Relaxed structures from a DFT study of the aqueous oxidation of the Ge-H bond of Ge(SiH3)F2-H (a cluster model of SiGe) by peracetic acid; 3 further explicit waters, multistep oxidation

They can include metastable forms and fragments. Learned potentials proposed many of the starting structures.

The reactants' complex (2 C, 2 F, 1 Ge, 14 H, 6 O and 1 Si atoms, singlet), relaxed in B3LYP-D4 in a continuum of water:
26
pbc="F F F"
F 1.167 -0.484 -0.166
Ge 1.857 1.004 0.582
F 3.587 0.51 0.341
Si 1.516 0.956 2.949
H 1.716 2.125 -0.444
O -1.416 1.534 -1.833
O -1.224 0.139 -2.081
C -0.087 -0.129 -2.774
C 0.015 -1.6 -3.047
O 0.696 0.723 -3.131
O -0.699 1.586 0.711
O -0.787 -2.269 0.628
O -2.264 -0.286 1.783
H 0.541 -0.122 3.225
H 2.816 0.677 3.604
H 0.989 2.277 3.359
H -0.068 -1.696 0.296
H 1.046 -1.922 -2.849
H -0.2 -1.763 -4.115
H -0.691 -2.182 -2.443
H -1.149 1.597 -0.863
H -0.884 2.453 1.106
H -1.791 -1.075 1.413
H -1.208 -2.625 -0.169
H -2.174 -0.364 2.745
H -1.305 0.936 1.172

The products' complex (2 C, 2 F, 1 Ge, 14 H, 6 O and 1 Si atoms, singlet), relaxed in B3LYP-D4 in a continuum of water:
26
pbc="F F F"
F 1.212 1.86 -1.581
Ge 0.214 0.495 -2.125
F -0.52 1.363 -3.521
Si 1.307 -1.462 -2.958
H 2.352 -0.482 0.081
O 1.389 -0.577 0.028
O 0.482 1.026 2.016
C -0.354 1.929 2.034
C -0.499 2.894 3.173
O -1.205 2.14 1.049
O 0.228 -2.973 0.681
O -2.066 -1.864 -0.284
O -1.161 0.519 -0.997
H 0.626 -2.614 -2.334
H 2.726 -1.356 -2.558
H 1.148 -1.459 -4.428
H -1.107 1.476 0.29
H -1.53 2.857 3.557
H -0.322 3.917 2.806
H 0.211 2.656 3.974
H 0.557 -3.672 0.096
H 0.76 -2.173 0.452
H -1.287 -2.343 0.1
H -2.701 -1.783 0.444
H -1.49 -0.393 -0.725
H 1.029 0.021 0.732

An intermediate (2 C, 2 F, 1 Ge, 14 H, 6 O and 1 Si atoms, singlet), relaxed in B3LYP-D4 in a continuum of water:
26
pbc="F F F"
F -0.737 3.564 0.243
Ge -0.321 1.817 0.26
F -0.987 1.648 2.014
Si 1.972 1.396 0.779
H -1.438 1.025 -0.414
O 0.327 -2.354 1.881
O -0.736 -2.455 0.93
C -0.435 -1.909 -0.265
C -1.564 -2.08 -1.232
O 0.622 -1.352 -0.495
O 0.396 2.314 -1.861
O -0.597 -0.541 3.509
O 0.943 -0.067 -2.934
H 2.692 0.908 -0.415
H 2.532 2.699 1.217
H 2.036 0.419 1.889
H -0.042 -1.656 2.521
H -1.181 -2.6 -2.123
H -1.899 -1.078 -1.539
H -2.401 -2.639 -0.797
H -0.299 2.75 -2.381
H 0.609 1.465 -2.347
H -0.776 0.275 2.987
H -1.453 -0.796 3.888
H 1.869 -0.154 -3.208
H 0.869 -0.597 -2.107

An intermediate (2 C, 2 F, 1 Ge, 14 H, 6 O and 1 Si atoms, singlet), relaxed in B3LYP-D4 in a continuum of water:
26
pbc="F F F"
F 2.3 1.701 3.314
Ge 1.347 1.381 1.722
F 1.488 -0.41 2.052
Si -0.716 2.314 2.505
H 2.474 1.875 0.808
O 0.461 0.838 -0.105
O -0.768 0.161 0.194
C -1.663 0.186 -0.809
C -2.939 -0.485 -0.399
O -1.439 0.684 -1.897
O 0.042 -1.339 -3.373
O 1.765 -0.787 -1.522
O 2.013 -2.506 0.377
H -0.404 3.428 3.433
H -1.523 2.815 1.369
H -1.456 1.255 3.233
H 2.909 -2.848 0.526
H -2.89 -0.882 0.622
H -3.148 -1.298 -1.111
H -3.753 0.252 -0.476
H -0.605 -0.638 -3.162
H 0.347 -1.144 -4.274
H 1.906 -1.565 -0.875
H 1.241 -0.079 -0.957
H 1.869 -1.836 1.081
H 1.141 -1.072 -2.276
